Relaxed point defects in Ba3AgCu2S3F3 (Pmmn)

Each is one defect in a periodic cell, named by the atoms that it adds and removes. Nearby atoms may have rearranged, and its site needn't be the most stable one. Unless it was free, the lattice is the bulk crystal's, which may come from another functional.

O in place of one F atom (Ag6Ba18Cu12F17OS18, charge -1), loosely relaxed in r2SCAN:
72
Lattice="0 -4.1425 -9.1529 0 -8.285 9.1529 -12.5127 0 0" pbc="T T T"
S -3.118 -5.122 -5.976
S -11.539 -5.184 -5.937
S -7.203 -5.191 -5.948
Cu -6.884 -7.257 -4.85
Cu -11.851 -7.249 -4.846
Ag -3.115 -7.245 -4.561
Ag -9.367 -5.539 -4.561
Cu -5.168 -5.203 -4.636
Cu -1.071 -5.192 -4.623
Cu -11.428 -3.164 -4.554
Cu -7.334 -3.204 -4.54
Ag -3.136 -2.878 -4.547
S -5.347 -3.101 -3.252
S -0.897 -3.099 -3.259
S -5.3 -7.257 -3.158
S -0.927 -7.257 -3.154
S -9.372 -3.169 -3.193
S -9.372 -7.259 -2.757
Ba -11.44 -9.317 -1.581
Ba -7.308 -9.316 -1.57
Ba -3.112 -9.329 -1.626
Ba -11.45 -5.2 -1.612
Ba -7.292 -5.206 -1.605
Ba -3.116 -5.095 -1.583
Ba -11.427 -1.014 -1.616
Ba -7.336 -1.011 -1.592
Ba -3.115 -1.099 -1.539
O -3.118 -3.102 -0.097
F -11.419 -11.39 0.039
F -3.114 -11.388 -0.017
F -5.195 -9.325 -0.044
F -1.029 -9.326 -0.044
F -3.112 -7.248 -0.047
F -5.242 -5.254 -0.04
F -0.986 -5.252 -0.041
F -9.376 -5.171 0.043
F -11.441 -3.096 -0.024
F -7.308 -3.1 -0.017
F -5.269 -0.951 -0.043
F -0.964 -0.948 -0.048
F -7.33 -11.388 0.052
F -9.376 -9.343 0.1
F -11.448 -7.258 0.062
F -7.294 -7.258 0.072
F -9.384 -1.025 0.051
Ba -5.086 -3.11 1.444
Ba -1.15 -3.103 1.431
Ba -5.204 -11.37 1.611
Ba -1.02 -11.371 1.612
Ba -5.18 -7.261 1.607
Ba -1.038 -7.261 1.607
Ba -9.378 -7.237 1.631
Ba -9.377 -3.116 1.585
Ba -9.379 -11.401 1.679
S -3.088 -9.321 2.888
S -11.551 -9.308 3.176
S -7.203 -9.306 3.164
S -11.536 -5.179 3.211
S -7.201 -5.189 3.205
S -3.116 -5.235 3.166
Ag -9.369 -9.315 4.543
Cu -5.166 -5.163 4.527
Cu -1.076 -5.161 4.513
Ag -3.137 -7.503 4.609
Cu -11.445 -7.219 4.593
Cu -7.33 -7.211 4.609
Ag -9.363 -4.842 4.589
Cu -0.859 -9.292 4.719
Cu -5.49 -9.301 4.777
S -5.33 -7.23 5.921
S -0.92 -7.224 5.918
S -9.383 -7.191 5.964
